Relaxed structures from a DFT study of Sn on Hf's site next to a vacancy of O in HfO2 (P21/c)

They can include metastable forms and reference structures, such as a clean host or a free molecule. Learned potentials proposed many of the starting structures, and made any amorphous part.

A periodic cell (Hf47O95Sn), relaxed in HSE06:
143
Lattice="-4.2489 10.3633 -5.2169 4.2489 10.3633 5.2169 11.0918 -5.1816 -5.2374" pbc="T T T"
Sn 8.094 5.176 -8.829
O 6.306 6.431 -7.99
O 6.613 3.758 -7.71
O 6.661 9.005 -7.733
O 8.474 0.845 -7.028
O 3.395 6.063 -7.049
O 8.478 11.239 -7.045
Hf 5.128 4.963 -6.784
O 8.558 6.067 -6.834
Hf 5.094 10.137 -6.77
Hf 7.305 2.353 -6.319
Hf 7.313 7.549 -6.32
Hf 2.223 7.556 -6.327
O 9.052 3.441 -6.099
O 9.017 -1.717 -6.035
O 3.917 3.474 -6.024
O 3.912 8.643 -6.028
O 9.025 8.661 -6.016
O -1.235 8.698 -5.947
O 10.789 -3.843 -5.474
O 10.847 1.267 -5.361
O 5.736 6.444 -5.356
O 5.745 1.251 -5.337
O 0.601 6.46 -5.327
O 10.881 6.453 -5.295
O 0.615 11.618 -5.328
O 5.73 11.622 -5.349
O 10.871 11.616 -5.347
O 6.235 3.928 -5.115
O 1.115 9.103 -5.122
O 6.211 9.113 -5.118
O 8.053 1.728 -4.416
O 2.928 6.891 -4.432
O 8.014 6.955 -4.367
O -2.217 12.146 -4.399
O 2.922 12.082 -4.417
O 8.045 12.077 -4.435
Hf 9.836 -2.455 -4.157
Hf 9.766 2.799 -4.153
Hf -0.402 7.89 -4.192
Hf 4.652 13.168 -4.151
Hf 4.668 2.803 -4.149
Hf 4.654 7.987 -4.142
Hf 9.75 8.004 -4.123
Hf -0.487 13.176 -4.135
Hf 9.763 13.181 -4.15
Hf 6.902 0.193 -3.701
Hf 11.984 0.211 -3.716
Hf 1.786 5.37 -3.685
Hf 6.875 5.404 -3.71
Hf 12.003 5.409 -3.677
Hf 1.741 10.589 -3.708
Hf 6.867 10.584 -3.714
Hf 11.982 10.577 -3.704
Hf 6.88 15.758 -3.708
O 8.606 4.332 -3.454
O 8.609 -0.896 -3.43
O 3.485 4.296 -3.403
O 3.437 9.473 -3.413
O 8.585 9.505 -3.412
O 3.47 14.679 -3.417
O 8.575 14.661 -3.422
O 5.313 1.326 -2.728
O 10.418 1.329 -2.749
O 0.217 6.491 -2.729
O 5.302 6.515 -2.734
O 10.408 6.522 -2.718
O 0.146 11.68 -2.711
O 5.293 11.694 -2.743
O 10.411 11.662 -2.741
O 5.309 16.874 -2.717
O 0.472 9.025 -2.572
O 5.791 -1.341 -2.509
O 0.674 3.834 -2.502
O 5.794 3.842 -2.505
O 10.893 3.843 -2.518
O 5.767 9.029 -2.509
O 10.901 9.029 -2.509
O 0.673 14.211 -2.489
O 5.782 14.207 -2.513
O 2.511 0.872 -1.819
O 7.617 0.857 -1.812
O 7.602 6.033 -1.8
O 2.511 6.054 -1.806
O 12.714 6.051 -1.819
O 2.459 11.215 -1.81
O 7.609 11.237 -1.82
O 2.5 16.435 -1.783
Hf 4.225 -0.207 -1.538
Hf -0.899 4.945 -1.515
Hf 4.232 4.957 -1.518
Hf 9.334 4.971 -1.539
Hf 4.209 10.151 -1.537
Hf 9.331 10.153 -1.534
Hf -0.897 15.334 -1.515
Hf 4.212 15.326 -1.548
Hf -0.851 10.202 -1.394
Hf 1.317 2.357 -1.085
Hf 6.44 2.373 -1.097
Hf 11.554 2.379 -1.101
Hf 1.315 7.543 -1.094
Hf 6.437 7.554 -1.096
Hf 11.559 7.564 -1.083
Hf 6.455 12.746 -1.101
Hf 1.334 12.76 -1.073
Hf 1.297 17.956 -1.079
O 3.048 3.47 -0.798
O 8.158 3.45 -0.825
O 13.242 3.478 -0.819
O 8.149 8.643 -0.808
O 3.011 8.655 -0.817
O 3.054 13.816 -0.82
O 4.868 6.443 -0.116
O 9.984 6.436 -0.114
O 4.88 11.63 -0.142
O 0.244 3.945 0.11
O 5.36 3.93 0.111
O 10.458 3.928 0.096
O 0.256 9.119 0.119
O 5.334 9.11 0.094
O 10.462 9.103 0.102
O 0.247 14.288 0.124
O 5.359 14.309 0.096
O 0.187 19.463 0.071
O 2.057 6.903 0.78
O 7.176 6.902 0.799
O 12.309 6.893 0.793
O 2.086 12.093 0.809
O 7.194 12.08 0.786
O 2.043 17.354 0.873
Hf 3.777 7.995 1.078
Hf 8.9 7.981 1.075
Hf 3.804 13.169 1.08
Hf 5.996 5.405 1.526
Hf 6.011 10.579 1.506
O 2.624 4.338 1.811
O 2.612 9.492 1.808
O 7.719 9.471 1.818
O 2.628 14.695 1.786
O 4.459 11.683 2.448
O 4.435 6.529 2.496
O 4.931 9.032 2.707
Hf 3.363 10.166 3.71

A periodic cell (Hf47O95Sn, charge +2), relaxed in HSE06:
143
Lattice="-4.2489 10.3633 -5.2169 4.2489 10.3633 5.2169 11.0918 -5.1816 -5.2374" pbc="T T T"
Sn 7.628 5.228 -8.836
O 6.13 6.467 -7.951
O 6.641 3.83 -7.702
O 6.653 9.013 -7.743
O 8.559 6.229 -7.29
O 8.5 11.233 -7.076
O 8.469 0.871 -7.031
O 3.355 6.06 -7.037
Hf 5.091 10.145 -6.756
Hf 5.035 4.97 -6.722
Hf 7.298 2.366 -6.291
Hf 2.189 7.576 -6.32
Hf 7.302 7.569 -6.324
O 8.993 3.537 -6.066
O 9.085 -1.757 -6.047
O 3.883 3.469 -5.991
O -1.206 8.642 -6.039
O 3.91 8.651 -6.029
O 8.998 8.676 -5.998
O 10.849 1.266 -5.36
O 10.85 6.435 -5.368
O 5.728 11.616 -5.352
O 5.735 1.251 -5.326
O 5.742 6.443 -5.34
O 0.619 6.467 -5.339
O 10.848 11.609 -5.347
O 0.601 11.659 -5.319
O 6.201 3.919 -5.1
O 1.107 9.129 -5.121
O 6.224 9.098 -5.122
O 8.094 6.821 -4.509
O 8.039 12.041 -4.465
O 8.066 1.719 -4.441
O 2.946 6.892 -4.433
O 2.922 12.097 -4.424
Hf 9.774 2.819 -4.158
Hf -0.47 8.001 -4.161
Hf 9.71 13.129 -4.15
Hf 9.786 -2.367 -4.139
Hf 4.641 2.795 -4.123
Hf 4.654 7.983 -4.143
Hf 9.764 7.984 -4.149
Hf 4.661 13.174 -4.142
Hf -0.243 13.27 -4.089
Hf 6.88 0.213 -3.711
Hf 12.003 0.207 -3.725
Hf 1.759 5.421 -3.718
Hf 6.875 5.387 -3.704
Hf 11.993 5.389 -3.714
Hf 1.776 10.577 -3.703
Hf 6.862 10.564 -3.701
Hf 11.971 10.58 -3.713
Hf 6.879 15.758 -3.716
O -1.613 9.625 -3.523
O 8.603 -0.883 -3.436
O 3.432 4.263 -3.354
O 8.581 4.29 -3.409
O 3.469 9.483 -3.415
O 8.568 9.452 -3.4
O 8.576 14.64 -3.398
O 3.494 14.691 -3.417
O 10.436 1.328 -2.756
O 5.316 1.33 -2.72
O 0.198 6.533 -2.735
O 5.29 6.492 -2.723
O 10.451 6.51 -2.739
O 0.212 11.747 -2.737
O 5.298 11.689 -2.732
O 10.408 11.697 -2.728
O 5.316 16.886 -2.738
O 5.792 -1.321 -2.512
O 5.77 3.846 -2.485
O 10.903 3.848 -2.523
O 0.654 3.874 -2.549
O 5.779 9.018 -2.506
O 10.907 9.031 -2.515
O 0.617 9.054 -2.509
O 5.795 14.205 -2.513
O 0.724 14.253 -2.495
O 2.495 0.908 -1.754
O 7.632 0.873 -1.83
O 2.49 6.035 -1.804
O 7.637 6.085 -1.84
O 12.777 6.062 -1.824
O 2.493 11.223 -1.808
O 7.623 11.25 -1.83
O 2.52 16.437 -1.798
Hf 4.214 -0.198 -1.526
Hf -0.912 4.997 -1.535
Hf 4.211 4.977 -1.528
Hf 9.341 4.971 -1.539
Hf 4.217 10.148 -1.525
Hf 9.333 10.145 -1.537
Hf -0.886 10.189 -1.548
Hf -0.9 15.322 -1.513
Hf 4.245 15.339 -1.536
Hf 1.308 2.481 -1.232
Hf 6.472 2.367 -1.113
Hf 11.543 2.364 -1.124
Hf 1.319 7.564 -1.091
Hf 6.45 7.567 -1.097
Hf 11.574 7.556 -1.106
Hf 1.344 12.74 -1.076
Hf 6.433 12.732 -1.092
Hf 1.328 17.918 -1.079
O 8.159 3.474 -0.81
O 13.263 3.453 -0.829
O 3.034 8.645 -0.801
O 8.157 8.666 -0.791
O 3.048 13.833 -0.817
O 3.025 3.388 -0.668
O 4.887 6.448 -0.119
O 10.012 6.447 -0.126
O 4.865 11.624 -0.114
O 0.162 1.296 0.033
O 0.282 3.928 0.084
O 10.475 3.921 0.091
O 5.397 3.969 0.12
O 0.247 9.107 0.105
O 5.351 9.114 0.116
O 10.498 9.102 0.095
O 0.237 14.279 0.109
O 5.352 14.309 0.093
O 0.175 19.468 0.134
O 2.092 6.865 0.78
O 7.205 6.931 0.792
O 12.362 6.861 0.761
O 2.069 12.08 0.794
O 7.169 12.076 0.81
O 2.044 17.309 0.829
Hf 3.793 7.977 1.076
Hf 8.922 8.01 1.078
Hf 3.771 13.184 1.05
Hf 6.063 5.459 1.534
Hf 6.006 10.572 1.527
O 2.588 4.171 1.838
O 2.62 9.476 1.833
O 7.725 9.511 1.815
O 2.605 14.695 1.792
O 4.447 6.518 2.494
O 4.424 11.717 2.503
O 4.926 9.035 2.737
Hf 3.361 10.126 3.684

A periodic cell (Hf47O95Sn, charge -2), relaxed in HSE06:
143
Lattice="-4.2489 10.3633 -5.2169 4.2489 10.3633 5.2169 11.0918 -5.1816 -5.2374" pbc="T T T"
O 5.99 6.628 -7.795
O 6.491 3.689 -7.663
O 6.712 9.055 -7.738
O 8.473 0.855 -7.043
O 3.309 6.016 -7.014
O 8.564 6.049 -6.953
O 8.491 11.26 -7.046
Hf 5.111 4.978 -6.785
Hf 5.099 10.116 -6.774
Hf 7.288 2.354 -6.33
Hf 2.191 7.543 -6.307
Hf 7.293 7.512 -6.347
O 9.047 3.438 -6.085
O 8.981 -1.682 -6.029
O 3.896 3.47 -6.01
O 3.904 8.633 -6.026
O 9.024 8.645 -6.04
O -1.237 8.687 -5.961
O 10.737 -3.795 -5.524
O 10.851 1.26 -5.352
O 5.738 1.249 -5.349
O 0.62 6.438 -5.33
O 5.733 6.417 -5.28
O 10.886 6.445 -5.315
O 10.867 11.542 -5.346
O 0.634 11.626 -5.341
O 5.719 11.604 -5.348
O 6.232 3.92 -5.098
O 1.099 9.106 -5.098
O 6.217 9.093 -5.133
O 8.049 1.717 -4.417
O 2.926 6.909 -4.411
O 8.04 6.903 -4.419
O 2.924 12.085 -4.422
O 8.039 12.06 -4.442
O -2.121 12.215 -4.445
Hf 4.658 2.815 -4.152
Hf 9.762 2.799 -4.154
Hf 9.755 7.981 -4.151
Hf -0.441 13.205 -4.15
Hf 9.742 13.188 -4.156
Hf 9.825 -2.464 -4.141
Hf -0.461 8.012 -4.099
Hf 4.655 7.981 -4.147
Hf 4.645 13.163 -4.145
Hf 6.899 0.196 -3.701
Hf 11.989 0.212 -3.716
Hf 1.757 5.395 -3.695
Hf 6.865 5.396 -3.707
Hf 11.994 5.403 -3.691
Sn -2.828 10.322 -3.69
Hf 1.744 10.586 -3.696
Hf 6.867 10.569 -3.722
Hf 11.982 10.573 -3.72
Hf 6.864 15.76 -3.705
O 8.608 -0.897 -3.424
O 3.485 4.323 -3.424
O 8.591 4.314 -3.444
O 3.469 9.495 -3.425
O 8.575 9.474 -3.424
O 3.478 14.679 -3.427
O 8.544 14.672 -3.421
O 10.406 11.618 -2.765
O 5.319 1.328 -2.735
O 10.412 1.332 -2.75
O 0.195 6.517 -2.722
O 5.305 6.526 -2.713
O 10.396 6.507 -2.737
O 0.221 11.728 -2.701
O 5.307 11.69 -2.748
O 5.281 16.882 -2.733
O 5.789 -1.341 -2.495
O 0.672 3.847 -2.498
O 5.788 3.844 -2.505
O 10.874 3.844 -2.52
O 0.667 9.013 -2.487
O 5.786 9.025 -2.521
O 10.895 9.009 -2.518
O 0.694 14.235 -2.485
O 5.772 14.198 -2.507
O 2.516 0.875 -1.819
O 7.622 0.852 -1.813
O 7.606 6.041 -1.806
O 2.51 6.061 -1.816
O 12.705 6.067 -1.841
O 2.505 11.227 -1.808
O 7.615 11.23 -1.83
O 2.509 16.405 -1.792
Hf 9.339 10.147 -1.55
Hf 4.217 -0.211 -1.523
Hf -0.905 4.948 -1.512
Hf 4.232 4.974 -1.531
Hf 9.33 4.967 -1.541
Hf 4.223 10.151 -1.545
Hf -0.9 15.319 -1.518
Hf 4.224 15.331 -1.53
Hf -0.833 10.153 -1.449
Hf 1.322 2.365 -1.069
Hf 6.444 2.368 -1.107
Hf 11.536 2.377 -1.102
Hf 1.332 7.543 -1.081
Hf 6.439 7.559 -1.095
Hf 11.56 7.561 -1.091
Hf 6.459 12.743 -1.099
Hf 1.338 12.75 -1.079
Hf 1.291 17.936 -1.094
O 8.157 3.445 -0.832
O 3.072 3.497 -0.833
O 13.106 3.564 -0.789
O 8.152 8.642 -0.814
O 3.046 8.65 -0.81
O 3.062 13.815 -0.815
O 4.873 6.447 -0.11
O 9.974 6.439 -0.128
O 4.889 11.622 -0.145
O 0.063 19.267 -0.116
O 0.248 3.948 0.109
O 5.391 3.945 0.097
O 10.426 3.926 0.105
O 0.265 9.093 0.137
O 5.361 9.113 0.075
O 10.457 9.108 0.103
O 0.256 14.253 0.121
O 5.362 14.289 0.109
O 2.078 6.908 0.795
O 7.179 6.911 0.799
O 12.281 6.901 0.792
O 2.098 12.069 0.799
O 7.199 12.076 0.786
O 2.037 17.348 0.861
Hf 3.796 7.998 1.076
Hf 8.903 7.988 1.075
Hf 3.806 13.164 1.083
Hf 6.011 5.406 1.531
Hf 6.013 10.576 1.504
O 2.652 4.366 1.789
O 2.607 9.478 1.819
O 7.732 9.48 1.815
O 2.626 14.678 1.79
O 4.471 11.683 2.435
O 4.445 6.537 2.496
O 4.96 9.042 2.655
Hf 3.356 10.151 3.705

A periodic cell (Hf47O95Sn, charge +1, net moment 1 μB), relaxed in HSE06:
143
Lattice="-4.2489 10.3633 -5.2169 4.2489 10.3633 5.2169 11.0918 -5.1816 -5.2374" pbc="T T T"
Sn 7.768 5.331 -8.897
O 6.167 6.5 -7.966
O 6.684 3.865 -7.739
O 6.655 9.02 -7.735
O 8.552 6.126 -7.084
O 8.503 11.235 -7.066
O 8.483 0.889 -7.048
O 3.373 6.062 -7.043
Hf 5.082 4.975 -6.755
Hf 5.094 10.14 -6.756
Hf 7.307 2.385 -6.31
Hf 2.2 7.566 -6.321
Hf 7.313 7.561 -6.319
O 9.027 -1.703 -6.037
O 3.904 3.477 -6.009
O 9.019 3.49 -6.026
O -1.205 8.648 -6.018
O 3.914 8.646 -6.025
O 9.01 8.673 -6
O 10.887 -3.843 -5.428
O 10.855 1.249 -5.35
O 5.739 11.621 -5.352
O 10.854 11.622 -5.35
O 5.742 1.26 -5.337
O 0.636 6.446 -5.345
O 5.746 6.443 -5.346
O 10.862 6.434 -5.345
O 0.6 11.638 -5.319
O 6.218 3.925 -5.113
O 1.112 9.116 -5.117
O 6.224 9.107 -5.119
O 8.056 12.067 -4.451
O 8.058 1.715 -4.435
O 2.947 6.891 -4.426
O 8.06 6.881 -4.441
O 2.922 12.09 -4.422
Hf 9.776 -2.385 -4.153
Hf 9.754 13.172 -4.153
Hf 4.654 2.797 -4.138
Hf 9.769 2.805 -4.144
Hf -0.447 7.977 -4.147
Hf 4.662 7.983 -4.143
Hf 9.764 7.991 -4.141
Hf -0.303 13.232 -4.099
Hf 4.658 13.169 -4.146
Hf 6.881 0.21 -3.709
Hf 11.996 0.199 -3.716
Hf 1.769 5.406 -3.715
Hf 6.875 5.393 -3.7
Hf 11.989 5.395 -3.709
Hf 1.771 10.564 -3.697
Hf 6.875 10.578 -3.71
Hf 11.98 10.588 -3.717
Hf 6.878 15.761 -3.713
O 8.596 -0.88 -3.427
O 3.445 4.262 -3.367
O 8.586 4.299 -3.413
O -1.573 9.493 -3.4
O 3.483 9.49 -3.422
O 8.585 9.483 -3.409
O 3.489 14.687 -3.427
O 8.583 14.655 -3.409
O 5.311 1.328 -2.723
O 10.437 1.324 -2.746
O 0.207 6.513 -2.731
O 5.289 6.492 -2.724
O 10.425 6.516 -2.734
O 0.195 11.721 -2.73
O 5.307 11.692 -2.741
O 10.419 11.714 -2.733
O 5.315 16.882 -2.737
O 5.787 -1.329 -2.506
O 5.774 3.84 -2.489
O 10.902 3.847 -2.515
O 0.657 3.852 -2.53
O 0.691 9.03 -2.491
O 5.788 9.018 -2.508
O 10.905 9.038 -2.515
O 0.707 14.233 -2.504
O 5.792 14.208 -2.512
O 2.473 0.885 -1.756
O 7.627 0.869 -1.822
O 2.496 6.022 -1.803
O 7.62 6.06 -1.819
O 12.742 6.066 -1.838
O 2.497 11.224 -1.808
O 7.623 11.249 -1.828
O 2.519 16.438 -1.813
Hf 4.209 -0.206 -1.523
Hf 4.203 4.95 -1.52
Hf -0.915 4.986 -1.53
Hf 9.338 4.969 -1.535
Hf -0.864 10.143 -1.505
Hf 4.224 10.145 -1.533
Hf 9.334 10.153 -1.537
Hf -0.893 15.324 -1.512
Hf 4.238 15.337 -1.541
Hf 1.256 2.427 -1.204
Hf 6.463 2.359 -1.107
Hf 11.559 2.37 -1.111
Hf 1.335 7.548 -1.084
Hf 6.444 7.559 -1.099
Hf 11.559 7.561 -1.105
Hf 1.337 12.735 -1.079
Hf 6.446 12.74 -1.099
Hf 1.329 17.93 -1.083
O 8.157 3.462 -0.814
O 13.269 3.47 -0.824
O 3.052 8.63 -0.808
O 8.156 8.66 -0.803
O 3.045 13.832 -0.825
O 3.003 3.385 -0.684
O 4.885 6.431 -0.12
O 9.993 6.445 -0.125
O 4.879 11.623 -0.138
O 0.276 3.909 0.101
O 5.368 3.94 0.121
O 10.471 3.924 0.094
O 0.254 9.093 0.119
O 5.355 9.11 0.108
O 10.477 9.109 0.097
O 0.245 14.288 0.106
O 5.356 14.299 0.095
O 0.213 19.49 0.109
O 2.095 6.86 0.791
O 7.194 6.928 0.794
O 12.318 6.885 0.769
O 2.075 12.082 0.789
O 7.184 12.076 0.799
O 2.069 17.277 0.801
Hf 3.776 13.18 1.045
Hf 3.791 7.985 1.082
Hf 8.915 8.004 1.076
Hf 6.046 5.443 1.527
Hf 6.009 10.572 1.51
O 2.58 4.179 1.844
O 2.613 9.485 1.805
O 7.725 9.505 1.815
O 2.61 14.686 1.795
O 4.442 11.707 2.443
O 4.445 6.512 2.493
O 4.924 9.033 2.719
Hf 3.357 10.154 3.687

A periodic cell (Hf47O95Sn, charge +2), relaxed in HSE06:
143
Lattice="-4.2489 10.3633 -5.2169 4.2489 10.3633 5.2169 11.0918 -5.1816 -5.2374" pbc="T T T"
Sn 7.54 5.482 -8.947
O 6.128 6.556 -7.944
O 6.687 3.885 -7.752
O 6.647 9.039 -7.73
O 8.505 5.956 -7.181
O 8.485 0.864 -7.029
O 3.374 6.043 -7.04
O 8.492 11.234 -7.047
Hf 5.089 10.165 -6.756
Hf 5.063 4.953 -6.732
Hf 7.323 2.385 -6.32
Hf 2.239 7.572 -6.344
Hf 7.301 7.571 -6.312
O 9.011 -1.709 -6.052
O 9.047 3.484 -6.103
O 9.035 8.616 -6.052
O 3.898 3.461 -6.02
O 3.934 8.641 -6.038
O -1.267 8.79 -5.829
O 10.798 -3.884 -5.363
O 10.847 1.26 -5.359
O 5.746 1.256 -5.342
O 0.636 6.432 -5.349
O 5.745 6.432 -5.342
O 10.872 6.459 -5.305
O 0.627 11.609 -5.323
O 5.745 11.616 -5.343
O 10.899 11.65 -5.343
O 6.218 3.914 -5.123
O 1.15 9.079 -5.134
O 6.239 9.082 -5.123
O 8.092 6.843 -4.5
O -2.159 11.923 -4.461
O 8.054 1.741 -4.441
O 2.937 6.879 -4.437
O 2.933 12.071 -4.415
O 8.056 12.074 -4.437
Hf 9.728 -2.326 -4.164
Hf 9.772 2.801 -4.154
Hf -0.332 7.817 -4.232
Hf 4.661 2.78 -4.146
Hf 4.648 7.975 -4.134
Hf 9.761 8.006 -4.136
Hf -0.481 13.149 -4.123
Hf 4.656 13.169 -4.146
Hf 9.753 13.164 -4.141
Hf 6.866 0.227 -3.712
Hf 11.984 0.201 -3.709
Hf 1.815 5.346 -3.686
Hf 6.874 5.387 -3.709
Hf 12.005 5.408 -3.682
Hf 1.748 10.588 -3.715
Hf 6.864 10.576 -3.707
Hf 11.991 10.591 -3.693
Hf 6.877 15.758 -3.719
O 8.587 -0.836 -3.431
O 3.487 4.264 -3.385
O 8.603 4.307 -3.439
O 3.421 9.452 -3.404
O 8.571 9.474 -3.417
O 3.463 14.665 -3.402
O 8.605 14.678 -3.422
O 5.302 1.327 -2.725
O 10.428 1.344 -2.742
O 0.253 6.479 -2.723
O 5.303 6.502 -2.73
O 10.422 6.535 -2.729
O 0.153 11.688 -2.699
O 5.286 11.685 -2.734
O 10.422 11.722 -2.727
O 5.318 16.875 -2.731
O 0.32 9.059 -2.626
O 5.788 -1.328 -2.517
O 0.677 3.824 -2.507
O 5.801 3.841 -2.498
O 10.91 3.853 -2.517
O 5.762 9.027 -2.512
O 10.901 9.056 -2.514
O 0.675 14.21 -2.492
O 5.79 14.2 -2.523
O 2.528 0.904 -1.86
O 7.633 6.077 -1.85
O 7.619 0.882 -1.821
O 2.521 6.039 -1.799
O 12.724 6.054 -1.813
O 2.449 11.202 -1.807
O 7.618 11.245 -1.842
O 2.533 16.479 -1.782
Hf 4.232 15.312 -1.56
Hf 4.223 -0.206 -1.529
Hf 4.233 4.945 -1.505
Hf -0.889 4.959 -1.529
Hf 9.335 4.968 -1.544
Hf 4.201 10.141 -1.53
Hf 9.326 10.154 -1.531
Hf -0.886 15.334 -1.523
Hf -0.854 10.239 -1.383
Hf 1.326 2.356 -1.106
Hf 6.446 2.377 -1.09
Hf 11.565 2.379 -1.105
Hf 1.323 7.527 -1.078
Hf 6.439 7.551 -1.096
Hf 11.534 7.569 -1.099
Hf 6.434 12.723 -1.101
Hf 1.347 12.765 -1.079
Hf 1.336 17.954 -1.064
O 3.023 3.447 -0.768
O 13.311 3.444 -0.822
O 8.152 3.475 -0.802
O 3 8.647 -0.812
O 8.134 8.671 -0.791
O 3.055 13.823 -0.816
O 4.873 6.431 -0.113
O 9.981 6.433 -0.128
O 4.864 11.619 -0.123
O 0.24 3.926 0.11
O 5.338 3.913 0.126
O 10.479 3.919 0.091
O 0.262 9.121 0.109
O 5.325 9.096 0.105
O 10.458 9.107 0.096
O 0.232 14.306 0.121
O 5.364 14.291 0.094
O 0.26 19.546 0.16
O 2.065 6.884 0.775
O 7.191 6.874 0.776
O 12.279 6.923 0.79
O 7.202 12.039 0.763
O 2.075 12.103 0.813
O 2.065 17.383 0.901
Hf 3.783 7.978 1.083
Hf 8.898 7.978 1.073
Hf 3.8 13.169 1.079
Hf 6.001 5.402 1.524
Hf 6.01 10.569 1.514
O 2.594 4.273 1.823
O 2.615 9.49 1.808
O 2.635 14.713 1.777
O 7.684 9.419 1.865
O 4.442 6.509 2.498
O 4.443 11.683 2.489
O 4.918 9.019 2.743
Hf 3.344 10.16 3.682

A periodic cell (Hf47O95Sn, charge +1, net moment 1 μB), relaxed in HSE06:
143
Lattice="-4.2489 10.3633 -5.2169 4.2489 10.3633 5.2169 11.0918 -5.1816 -5.2374" pbc="T T T"
Sn 7.775 5.366 -8.909
O 6.228 6.482 -7.976
O 6.638 3.812 -7.725
O 6.656 9.017 -7.73
O 8.479 0.847 -7.024
O 8.533 6.042 -6.996
O 3.389 6.055 -7.047
O 8.484 11.235 -7.046
Hf 5.094 4.953 -6.755
Hf 5.095 10.15 -6.763
Hf 7.315 2.369 -6.323
Hf 2.234 7.564 -6.336
Hf 7.313 7.562 -6.312
O 9.05 3.465 -6.11
O 9.034 -1.733 -6.047
O 3.908 3.466 -6.019
O 3.925 8.642 -6.035
O 9.031 8.646 -6.027
O -1.25 8.74 -5.894
O 10.848 -3.907 -5.379
O 10.85 1.264 -5.362
O 5.743 6.439 -5.352
O 5.748 1.254 -5.338
O 0.62 6.447 -5.337
O 10.873 6.453 -5.302
O 0.626 11.616 -5.326
O 5.734 11.618 -5.346
O 10.884 11.621 -5.343
O 6.228 3.921 -5.117
O 1.134 9.092 -5.13
O 6.224 9.101 -5.117
O 8.057 1.736 -4.43
O 2.934 6.887 -4.437
O 8.054 6.904 -4.427
O -2.174 12.096 -4.415
O 2.929 12.078 -4.416
O 8.047 12.069 -4.438
Hf 9.786 -2.392 -4.16
Hf 9.772 2.801 -4.157
Hf -0.365 7.849 -4.217
Hf 4.667 2.791 -4.145
Hf 4.653 7.982 -4.139
Hf 9.76 8.006 -4.126
Hf -0.465 13.177 -4.128
Hf 4.656 13.168 -4.148
Hf 9.752 13.165 -4.144
Hf 6.889 0.211 -3.708
Hf 11.99 0.209 -3.713
Hf 1.804 5.359 -3.685
Hf 6.877 5.396 -3.71
Hf 12.008 5.406 -3.678
Hf 1.747 10.589 -3.712
Hf 6.865 10.578 -3.707
Hf 11.989 10.58 -3.698
Hf 6.88 15.757 -3.713
O 8.604 -0.872 -3.436
O 3.492 4.286 -3.398
O 8.608 4.322 -3.45
O 3.432 9.463 -3.409
O 8.58 9.489 -3.41
O 3.471 14.674 -3.41
O 8.585 14.663 -3.42
O 5.312 1.326 -2.727
O 10.424 1.336 -2.748
O 0.236 6.483 -2.727
O 5.307 6.511 -2.733
O 10.422 6.527 -2.722
O 0.154 11.685 -2.708
O 5.291 11.689 -2.735
O 10.418 11.686 -2.734
O 5.316 16.875 -2.723
O 0.398 9.041 -2.6
O 5.794 -1.335 -2.514
O 0.682 3.832 -2.503
O 5.801 3.842 -2.503
O 10.902 3.847 -2.519
O 5.766 9.028 -2.508
O 10.906 9.04 -2.51
O 0.681 14.213 -2.488
O 5.788 14.203 -2.516
O 2.521 0.887 -1.829
O 7.622 0.867 -1.819
O 12.727 6.05 -1.812
O 2.52 6.052 -1.805
O 7.618 6.053 -1.822
O 2.456 11.208 -1.808
O 7.616 11.241 -1.827
O 2.519 16.454 -1.78
Hf 4.224 15.317 -1.553
Hf 4.228 -0.206 -1.533
Hf -0.891 4.952 -1.522
Hf 4.239 4.958 -1.514
Hf 9.336 4.969 -1.541
Hf 4.207 10.147 -1.532
Hf 9.332 10.154 -1.531
Hf -0.89 15.335 -1.517
Hf -0.853 10.225 -1.395
Hf 1.334 2.365 -1.091
Hf 6.448 2.375 -1.095
Hf 11.556 2.377 -1.105
Hf 1.319 7.539 -1.09
Hf 6.442 7.555 -1.094
Hf 11.551 7.563 -1.091
Hf 6.445 12.734 -1.097
Hf 1.343 12.762 -1.074
Hf 1.313 17.952 -1.069
O 3.049 3.466 -0.791
O 8.16 3.46 -0.816
O 13.266 3.458 -0.822
O 3.006 8.653 -0.815
O 8.147 8.657 -0.798
O 3.058 13.816 -0.817
O 4.874 6.442 -0.114
O 9.987 6.435 -0.12
O 4.872 11.624 -0.127
O 0.245 3.934 0.11
O 5.363 3.93 0.116
O 10.469 3.923 0.094
O 0.259 9.123 0.111
O 5.332 9.106 0.102
O 10.468 9.104 0.099
O 0.246 14.291 0.125
O 5.362 14.3 0.097
O 0.2 19.47 0.102
O 2.06 6.898 0.776
O 7.187 6.892 0.791
O 12.302 6.903 0.79
O 2.081 12.097 0.812
O 7.196 12.064 0.782
O 2.055 17.366 0.888
Hf 3.782 7.987 1.08
Hf 8.904 7.982 1.075
Hf 3.804 13.168 1.083
Hf 6.005 5.409 1.527
Hf 6.01 10.575 1.517
O 2.622 4.321 1.813
O 2.617 9.49 1.809
O 7.706 9.451 1.84
O 2.635 14.703 1.783
O 4.442 6.523 2.499
O 4.449 11.687 2.481
O 4.928 9.028 2.725
Hf 3.358 10.154 3.702
